Relaxed structures from a DFT study of the etch step CH3F(g) → CH3 (on 1 N) + F (on 1 Ga) (CH3F breaking its C-F bond) on bare GaN(10-10)

They can include metastable forms, forms that only their symmetry keeps from distorting, and reference structures, such as a clean host or a free molecule. Many lattices were held, and may come from another functional. Learned potentials proposed many of the starting structures, and made any amorphous part.

A slab (1 C, 1 F, 48 Ga, 3 H and 48 N atoms), relaxed in r2SCAN+rVV10 with the first 48 atoms held:
101
Lattice="10.8451 0 0 -4.9375 9.0948 0 0 0 25" pbc="T T F"
N 8.517 0.959 6
N 0.464 2.475 6
N 3.256 3.991 6
N 6.048 5.507 6
N -2.005 7.022 6
N 0.787 8.538 6
Ga 1.319 0.9 6.248
Ga 4.111 2.416 6.248
Ga 6.903 3.932 6.249
Ga -1.15 5.448 6.248
Ga 1.642 6.963 6.248
Ga 4.434 8.479 6.248
Ga 6.825 0.746 6.797
Ga -1.228 2.262 6.797
Ga 1.564 3.777 6.797
Ga 4.356 5.293 6.797
Ga -3.697 6.809 6.797
Ga -0.904 8.325 6.797
N 3.105 0.939 6.881
N 5.897 2.455 6.882
N -2.155 3.97 6.882
N 0.637 5.486 6.881
N 3.429 7.002 6.881
N -4.624 8.518 6.881
N 7.118 0.207 8.729
N -0.935 1.723 8.729
N 1.857 3.238 8.729
N 4.649 4.754 8.729
N -3.404 6.27 8.729
N -0.612 7.786 8.729
Ga -0.011 0.02 8.779
Ga 2.781 1.536 8.779
Ga 5.574 3.052 8.779
Ga -2.48 4.567 8.779
Ga 0.313 6.083 8.779
Ga 3.105 7.599 8.779
N 1.699 0.199 9.649
Ga 8.215 1.515 9.622
N 4.491 1.715 9.649
Ga 0.163 3.03 9.622
N 7.283 3.232 9.65
Ga 2.955 4.546 9.622
N -0.77 4.747 9.649
Ga 5.747 6.062 9.622
N 2.023 6.262 9.649
Ga -2.306 7.577 9.622
N 4.815 7.778 9.649
Ga 0.486 9.093 9.622
Ga 1.399 0.752 11.511
N 8.519 0.954 11.48
Ga 4.189 2.272 11.513
N 0.467 2.471 11.48
Ga 6.982 3.787 11.513
N 3.258 3.988 11.481
Ga -1.071 5.302 11.513
N 6.052 5.505 11.481
Ga 1.72 6.822 11.513
N -2.002 7.018 11.479
Ga 4.515 8.332 11.511
N 0.786 8.536 11.483
Ga -1.245 2.292 12.348
Ga 1.546 3.811 12.35
Ga 4.342 5.325 12.35
Ga 6.808 0.777 12.351
N 3.093 0.963 12.408
N 5.883 2.479 12.413
N -2.17 3.995 12.412
N 0.624 5.513 12.412
Ga -3.706 6.839 12.359
N 3.416 7.028 12.414
Ga -0.925 8.35 12.363
N -4.637 8.541 12.407
N 9.922 1.695 14.244
N 1.873 3.213 14.245
N 4.664 4.727 14.249
N -3.387 6.251 14.247
N 7.134 0.181 14.25
Ga 2.792 1.496 14.338
Ga 5.588 3.015 14.349
Ga -2.466 4.542 14.348
Ga 0.33 6.054 14.349
N -0.603 7.759 14.252
Ga -4.92 9.085 14.334
Ga 3.127 7.567 14.35
Ga 5.343 0.139 14.879
Ga 8.136 1.664 14.881
Ga 0.083 3.175 14.875
Ga 2.875 4.692 14.88
Ga 5.673 6.208 14.876
Ga -2.376 7.708 14.96
N 1.692 0.213 15.16
N 4.484 1.714 15.161
N 7.279 3.238 15.16
N -0.77 4.748 15.152
N 2.022 6.268 15.161
N 4.821 7.786 15.163
F -2.149 7.153 17.022
H -3.861 8.027 17.72
H -2.366 8.997 17.872
C -2.803 8.007 17.976
H -2.609 7.552 18.945

A slab (1 C, 1 F, 48 Ga, 3 H and 48 N atoms), relaxed in r2SCAN+rVV10 with the first 48 atoms held:
101
Lattice="10.8451 0 0 -4.9375 9.0948 0 0 0 25" pbc="T T F"
N 8.517 0.959 6
N 0.464 2.475 6
N 3.256 3.991 6
N 6.048 5.507 6
N -2.005 7.022 6
N 0.787 8.538 6
Ga 1.319 0.9 6.248
Ga 4.111 2.416 6.248
Ga 6.903 3.932 6.249
Ga -1.15 5.448 6.248
Ga 1.642 6.963 6.248
Ga 4.434 8.479 6.248
Ga 6.825 0.746 6.797
Ga -1.228 2.262 6.797
Ga 1.564 3.777 6.797
Ga 4.356 5.293 6.797
Ga -3.697 6.809 6.797
Ga -0.904 8.325 6.797
N 3.105 0.939 6.881
N 5.897 2.455 6.882
N -2.155 3.97 6.882
N 0.637 5.486 6.881
N 3.429 7.002 6.881
N -4.624 8.518 6.881
N 7.118 0.207 8.729
N -0.935 1.723 8.729
N 1.857 3.238 8.729
N 4.649 4.754 8.729
N -3.404 6.27 8.729
N -0.612 7.786 8.729
Ga -0.011 0.02 8.779
Ga 2.781 1.536 8.779
Ga 5.574 3.052 8.779
Ga -2.48 4.567 8.779
Ga 0.313 6.083 8.779
Ga 3.105 7.599 8.779
N 1.699 0.199 9.649
Ga 8.215 1.515 9.622
N 4.491 1.715 9.649
Ga 0.163 3.03 9.622
N 7.283 3.232 9.65
Ga 2.955 4.546 9.622
N -0.77 4.747 9.649
Ga 5.747 6.062 9.622
N 2.023 6.262 9.649
Ga -2.306 7.577 9.622
N 4.815 7.778 9.649
Ga 0.486 9.093 9.622
Ga 1.394 0.759 11.496
N 8.518 0.95 11.482
Ga 4.188 2.269 11.509
N 0.463 2.472 11.481
Ga 6.975 3.787 11.513
N 3.257 3.984 11.482
Ga -1.074 5.299 11.512
N 6.051 5.509 11.484
Ga 1.717 6.824 11.512
N -2.004 7.014 11.474
Ga 4.513 8.328 11.508
N 0.779 8.536 11.484
Ga 9.593 2.296 12.348
Ga 1.541 3.818 12.348
Ga 6.804 0.771 12.355
N 3.082 0.946 12.404
N 5.877 2.475 12.412
N 8.668 3.994 12.408
Ga 4.343 5.323 12.355
N 0.621 5.517 12.408
Ga -3.69 6.827 12.382
N 3.417 7.027 12.411
Ga -0.929 8.326 12.381
N -4.621 8.539 12.404
N 9.924 1.683 14.24
N 1.873 3.2 14.24
N 7.13 0.176 14.255
Ga 2.828 1.511 14.271
N 4.661 4.722 14.254
N -3.386 6.271 14.252
Ga 3.123 7.562 14.35
N -0.628 7.767 14.25
Ga 5.881 9.058 14.271
Ga 5.584 3.009 14.351
Ga 8.369 4.549 14.352
Ga 0.319 6.065 14.351
Ga 5.339 0.121 14.893
Ga 8.135 1.658 14.885
Ga 0.08 3.172 14.874
Ga 2.871 4.685 14.884
Ga 5.682 6.195 14.892
N 7.277 3.23 15.144
N -0.771 4.739 15.117
N 2.02 6.261 15.143
N 1.683 0.218 15.172
N 4.476 1.703 15.154
Ga -2.316 7.591 15.181
N 4.823 7.779 15.153
C 1.438 0.674 16.564
H 0.897 1.643 16.582
F -2.104 7.214 16.906
H 2.375 0.827 17.107
H -4.114 9.056 17.119

A slab (1 C, 1 F, 48 Ga, 3 H and 48 N atoms), relaxed in r2SCAN+rVV10 with the first 48 atoms held:
101
Lattice="10.8451 0 0 -4.9375 9.0948 0 0 0 25" pbc="T T F"
N 8.517 0.959 6
N 0.464 2.475 6
N 3.256 3.991 6
N 6.048 5.507 6
N -2.005 7.022 6
N 0.787 8.538 6
Ga 1.319 0.9 6.248
Ga 4.111 2.416 6.248
Ga 6.903 3.932 6.249
Ga -1.15 5.448 6.248
Ga 1.642 6.963 6.248
Ga 4.434 8.479 6.248
Ga 6.825 0.746 6.797
Ga -1.228 2.262 6.797
Ga 1.564 3.777 6.797
Ga 4.356 5.293 6.797
Ga -3.697 6.809 6.797
Ga -0.904 8.325 6.797
N 3.105 0.939 6.881
N 5.897 2.455 6.882
N -2.155 3.97 6.882
N 0.637 5.486 6.881
N 3.429 7.002 6.881
N -4.624 8.518 6.881
N 7.118 0.207 8.729
N -0.935 1.723 8.729
N 1.857 3.238 8.729
N 4.649 4.754 8.729
N -3.404 6.27 8.729
N -0.612 7.786 8.729
Ga -0.011 0.02 8.779
Ga 2.781 1.536 8.779
Ga 5.574 3.052 8.779
Ga -2.48 4.567 8.779
Ga 0.313 6.083 8.779
Ga 3.105 7.599 8.779
N 1.699 0.199 9.649
Ga 8.215 1.515 9.622
N 4.491 1.715 9.649
Ga 0.163 3.03 9.622
N 7.283 3.232 9.65
Ga 2.955 4.546 9.622
N -0.77 4.747 9.649
Ga 5.747 6.062 9.622
N 2.023 6.262 9.649
Ga -2.306 7.577 9.622
N 4.815 7.778 9.649
Ga 0.486 9.093 9.622
Ga 1.399 0.752 11.512
N 8.519 0.956 11.48
Ga 4.19 2.273 11.513
N 0.467 2.471 11.48
Ga 6.982 3.79 11.513
N 3.261 3.99 11.481
Ga -1.074 5.303 11.51
N 6.053 5.507 11.482
Ga 1.72 6.826 11.51
N -2.002 7.02 11.481
Ga 4.516 8.333 11.513
N 0.784 8.537 11.485
Ga 6.809 0.78 12.349
Ga -1.245 2.294 12.349
Ga 1.55 3.807 12.348
N 3.092 0.967 12.408
N 5.885 2.483 12.413
N -2.168 3.998 12.415
Ga 4.343 5.328 12.352
N 0.625 5.511 12.404
Ga -3.707 6.842 12.365
N 3.413 7.028 12.413
Ga -0.929 8.354 12.366
N -4.638 8.543 12.408
N 7.134 0.184 14.248
N 9.922 1.698 14.245
N 1.874 3.218 14.245
Ga 2.793 1.499 14.343
Ga 5.59 3.023 14.349
Ga -2.466 4.548 14.349
N 4.664 4.733 14.252
Ga 0.332 6.055 14.319
N -3.386 6.255 14.25
Ga 3.123 7.569 14.348
N -0.605 7.759 14.258
Ga -4.92 9.086 14.343
Ga 5.343 0.146 14.87
Ga 8.137 1.666 14.882
Ga 0.086 3.171 14.876
Ga 2.875 4.697 14.882
Ga 5.674 6.214 14.885
Ga -2.381 7.714 14.978
N 1.692 0.218 15.159
N 4.488 1.72 15.155
N 7.281 3.242 15.16
N -0.763 4.751 15.154
N 2.012 6.271 15.166
N 4.813 7.788 15.154
F -2.135 7.004 16.984
H -0.367 6.012 17.132
H -0.357 7.758 17.641
C -0.887 6.806 17.666
H -1.152 6.527 18.684

A slab (1 C, 1 F, 48 Ga, 3 H and 48 N atoms), relaxed in r2SCAN+rVV10 with the first 48 atoms held:
101
Lattice="10.8451 0 0 -4.9375 9.0948 0 0 0 25" pbc="T T F"
N 8.517 0.959 6
N 0.464 2.475 6
N 3.256 3.991 6
N 6.048 5.507 6
N -2.005 7.022 6
N 0.787 8.538 6
Ga 1.319 0.9 6.248
Ga 4.111 2.416 6.248
Ga 6.903 3.932 6.249
Ga -1.15 5.448 6.248
Ga 1.642 6.963 6.248
Ga 4.434 8.479 6.248
Ga 6.825 0.746 6.797
Ga -1.228 2.262 6.797
Ga 1.564 3.777 6.797
Ga 4.356 5.293 6.797
Ga -3.697 6.809 6.797
Ga -0.904 8.325 6.797
N 3.105 0.939 6.881
N 5.897 2.455 6.882
N -2.155 3.97 6.882
N 0.637 5.486 6.881
N 3.429 7.002 6.881
N -4.624 8.518 6.881
N 7.118 0.207 8.729
N -0.935 1.723 8.729
N 1.857 3.238 8.729
N 4.649 4.754 8.729
N -3.404 6.27 8.729
N -0.612 7.786 8.729
Ga -0.011 0.02 8.779
Ga 2.781 1.536 8.779
Ga 5.574 3.052 8.779
Ga -2.48 4.567 8.779
Ga 0.313 6.083 8.779
Ga 3.105 7.599 8.779
N 1.699 0.199 9.649
Ga 8.215 1.515 9.622
N 4.491 1.715 9.649
Ga 0.163 3.03 9.622
N 7.283 3.232 9.65
Ga 2.955 4.546 9.622
N -0.77 4.747 9.649
Ga 5.747 6.062 9.622
N 2.023 6.262 9.649
Ga -2.306 7.577 9.622
N 4.815 7.778 9.649
Ga 0.486 9.093 9.622
Ga 1.397 0.752 11.512
N 8.517 0.955 11.48
Ga 4.188 2.273 11.513
N 0.464 2.471 11.48
Ga 6.98 3.79 11.512
N 3.259 3.99 11.48
Ga -1.076 5.303 11.509
N 6.052 5.508 11.483
Ga 1.717 6.826 11.509
N -2.003 7.02 11.481
Ga 4.513 8.333 11.513
N 0.782 8.538 11.484
Ga 9.598 2.293 12.349
Ga 1.548 3.807 12.346
Ga 6.806 0.78 12.351
N 3.09 0.967 12.409
N 5.882 2.484 12.413
N -2.171 3.998 12.413
Ga 4.341 5.329 12.35
N 0.623 5.511 12.402
Ga -3.707 6.844 12.367
N 3.409 7.029 12.414
Ga -0.931 8.355 12.366
N 6.205 8.543 12.409
N 9.919 1.697 14.244
N 1.87 3.218 14.244
N 7.13 0.186 14.25
Ga 2.788 1.499 14.344
Ga 5.585 3.024 14.348
Ga 8.375 4.548 14.346
N 4.659 4.735 14.251
Ga 0.326 6.053 14.317
N -3.387 6.258 14.255
Ga 3.117 7.57 14.349
N -0.604 7.762 14.256
Ga -4.923 9.085 14.344
Ga 5.338 0.15 14.875
Ga 8.134 1.668 14.882
Ga 0.081 3.173 14.873
Ga 2.87 4.699 14.879
Ga 5.671 6.215 14.883
Ga -2.376 7.714 14.982
N 1.69 0.215 15.161
N 4.482 1.724 15.156
N 7.277 3.243 15.16
N -0.769 4.751 15.15
N 2.005 6.272 15.167
N 4.808 7.788 15.155
H 0.037 6.847 17.015
F -2.012 7.046 16.994
C -0.811 6.644 17.669
H -0.901 5.576 17.843
H -0.783 7.231 18.586
